Relaxed point defects in MgZnSi2As4 (I-4)

Each is one defect in a periodic cell, named by the atoms that it adds and removes. Nearby atoms may have rearranged, and its site needn't be the most stable one. Unless it was free, the lattice is the bulk crystal's, which may come from another functional.

Cu in place of one Zn atom (As24CuMg6Si12Zn5, charge +1, atomic moments summing to 1.2 μB), relaxed in HSE06:
48
Lattice="2.8709 -8.6127 -5.4465 2.8709 8.6127 -5.4465 8.6127 -2.8709 5.4465" pbc="T T T"
Mg 5.733 0.029 -10.849
Zn 5.737 -2.902 -8.19
Si 8.634 -0.022 -8.118
As 4.396 1.277 -6.958
As 7.12 -1.311 -6.852
As 4.355 -4.456 -6.831
Mg 8.607 -2.885 -5.455
Si 5.742 0.005 -5.46
Si 5.723 5.745 -5.455
Si 5.73 -5.747 -5.417
Mg 2.886 -2.899 -5.413
Si 11.505 -0.022 -5.41
As 12.772 -4.371 -4.068
As 4.449 -1.38 -4.058
As 10.193 -1.427 -4.057
As 7.017 1.406 -4.063
As 4.459 4.324 -4.073
As 4.46 -7.135 -3.972
As 7.032 -4.342 -4.048
Zn 8.62 -0.006 -2.755
Cu 2.869 -5.743 -2.724
Zn 8.608 -5.745 -2.716
Si 11.474 -2.919 -2.727
Si 5.766 -2.845 -2.727
Zn 2.872 0.029 -2.731
Si 5.73 2.866 -2.709
Si 11.462 2.892 -2.685
As 4.203 -4.136 -1.511
As 10.019 -9.905 -1.405
As 7.236 -7.32 -1.36
As 10.007 -4.188 -1.373
As 7.237 -1.567 -1.393
As 1.477 -1.543 -1.391
As 4.261 1.574 -1.373
As 9.989 1.575 -1.402
As 7.22 4.164 -1.408
Mg 11.515 -0.005 -0.063
Mg 5.689 -5.729 -0.048
Si 8.62 -2.872 -0.001
Mg 5.757 0.007 0.004
Si 8.594 2.862 -0.005
As 7.316 -4.279 1.357
As 4.155 -1.468 1.373
As 9.917 -1.462 1.363
As 7.33 1.472 1.406
As 9.908 -7.224 1.466
Zn 5.742 -2.872 2.718
Si 8.63 0.001 2.724

Cu in place of one Zn atom (As24CuMg6Si12Zn5, atomic moments summing to 0.6 μB), relaxed in HSE06:
48
Lattice="2.8709 -8.6127 -5.4465 2.8709 8.6127 -5.4465 8.6127 -2.8709 5.4465" pbc="T T T"
Mg 5.754 0.032 -10.827
Zn 5.744 -2.899 -8.185
Si 8.637 -0.027 -8.167
As 7.142 -1.308 -6.854
As 4.364 1.289 -6.93
As 4.354 -4.464 -6.82
Mg 8.613 -2.884 -5.46
Si 5.741 0.007 -5.497
Si 5.744 -5.755 -5.42
Mg 2.881 -2.915 -5.389
Si 11.498 -0.009 -5.41
As 12.766 -4.365 -4.058
As 4.459 -1.376 -4.065
As 10.195 -1.43 -4.052
As 7.022 1.395 -4.076
As 4.46 4.334 -4.08
As 4.472 -7.114 -3.959
As 7.039 -4.339 -4.045
Zn 8.621 -0.004 -2.753
Cu 2.874 -5.744 -2.731
Zn 8.602 -5.743 -2.7
Si 11.476 -2.912 -2.721
Si 5.761 -2.848 -2.735
Zn 2.874 0.019 -2.725
Si 5.741 2.864 -2.738
Si 11.46 2.894 -2.71
As 4.228 -4.143 -1.49
As 10.023 -9.904 -1.373
As 7.221 -7.342 -1.367
As 10.017 -4.193 -1.356
As 7.236 -1.573 -1.395
As 1.459 -1.548 -1.384
As 4.273 1.585 -1.382
As 9.998 1.579 -1.396
As 7.219 4.149 -1.401
Mg 5.699 -5.733 -0.055
Mg 11.509 -0.012 -0.051
Si 2.866 -2.868 -0.033
Si 8.618 -2.875 -0.003
Mg 5.753 0.001 0.002
Si 8.6 2.854 -0.002
As 7.305 -4.27 1.366
As 4.167 -1.487 1.375
As 9.908 -1.465 1.379
As 7.321 1.472 1.414
As 9.898 -7.239 1.495
Zn 5.747 -2.87 2.726
Si 8.622 -0.003 2.73

Cu in place of one Zn atom (As24CuMg6Si12Zn5, charge -1), relaxed in HSE06:
48
Lattice="2.8709 -8.6127 -5.4465 2.8709 8.6127 -5.4465 8.6127 -2.8709 5.4465" pbc="T T T"
Zn 5.745 -2.883 -8.185
As 4.394 1.316 -6.893
As 4.35 -4.448 -6.828
As 7.141 -1.294 -6.847
Si 5.718 -0.003 -5.478
Mg 2.901 2.851 -5.486
Mg 2.89 -8.585 -5.404
Si 5.732 -5.768 -5.441
Mg 2.855 -2.903 -5.396
Mg 8.61 -2.869 -5.445
As 7.015 -4.34 -4.058
As 12.759 -4.348 -4.057
As 10.215 -1.413 -4.056
As 7.022 1.388 -4.074
As 4.468 4.339 -4.068
As 4.439 -7.096 -4.001
As 4.465 -1.401 -4.049
Si 5.733 -8.602 -2.742
Cu 2.87 -5.743 -2.734
Zn 8.599 -5.727 -2.713
Si 5.728 -2.885 -2.703
Si 11.502 -2.871 -2.695
Zn 2.866 0.001 -2.727
Zn 8.619 -0.01 -2.749
Si 5.749 2.862 -2.734
As 10.012 -9.902 -1.383
As 7.212 -7.325 -1.389
As 4.221 -4.19 -1.449
As 10.022 -4.174 -1.377
As 1.458 -1.57 -1.384
As 7.224 -1.58 -1.398
As 4.276 1.579 -1.395
As 10.009 1.576 -1.398
As 7.217 4.163 -1.396
Si 8.62 -8.594 0.007
Mg 5.713 -5.721 -0.039
Si 2.885 -2.883 -0.036
Si 8.611 -2.878 -0.008
Mg 5.746 -0.006 0.002
Si 8.609 2.862 -0.011
As 9.914 -7.26 1.449
As 7.322 -4.274 1.387
As 4.143 -1.476 1.383
As 9.895 -1.463 1.38
As 7.327 1.476 1.404
Si 8.621 -5.754 2.708
Zn 5.743 -2.86 2.713
Si 8.617 -0.001 2.734
